Relaxed crystal structures

BaTi2OTe2 (P4/mmm), relaxed in r2SCAN:
{"group": "P4/mmm", "cell": {"a": 4.186, "c": 8.058}, "sites": [["Ba", "1a", 0, 0, 0], ["Ti", "2e", 0, 0.5, 0.5], ["Te", "2h", 0.5, 0.5, 0.2495], ["O", "1b", 0, 0, 0.5]]}

CsTi2Te3 (P4/mmm), relaxed in r2SCAN:
{"group": "P4/mmm", "cell": {"a": 5.147, "c": 7.987}, "sites": [["Cs", "1a", 0, 0, 0], ["Ti", "2e", 0, 0.5, 0.5], ["Te", "2h", 0.5, 0.5, 0.2752], ["Te", "1b", 0, 0, 0.5]]}

CsFeTi2Te2 (P4/mmm), relaxed in r2SCAN:
{"group": "P4/mmm", "cell": {"a": 4.601, "c": 8.273}, "sites": [["Cs", "1a", 0, 0, 0], ["Ti", "2e", 0, 0.5, 0.5], ["Te", "2h", 0.5, 0.5, 0.277], ["Fe", "1b", 0, 0, 0.5]]}

CsTi2AsTe2 (P4/mmm), relaxed in r2SCAN:
{"group": "P4/mmm", "cell": {"a": 4.844, "c": 8.025}, "sites": [["Cs", "1a", 0, 0, 0], ["Ti", "2e", 0, 0.5, 0.5], ["Te", "2h", 0.5, 0.5, 0.2761], ["As", "1b", 0, 0, 0.5]]}
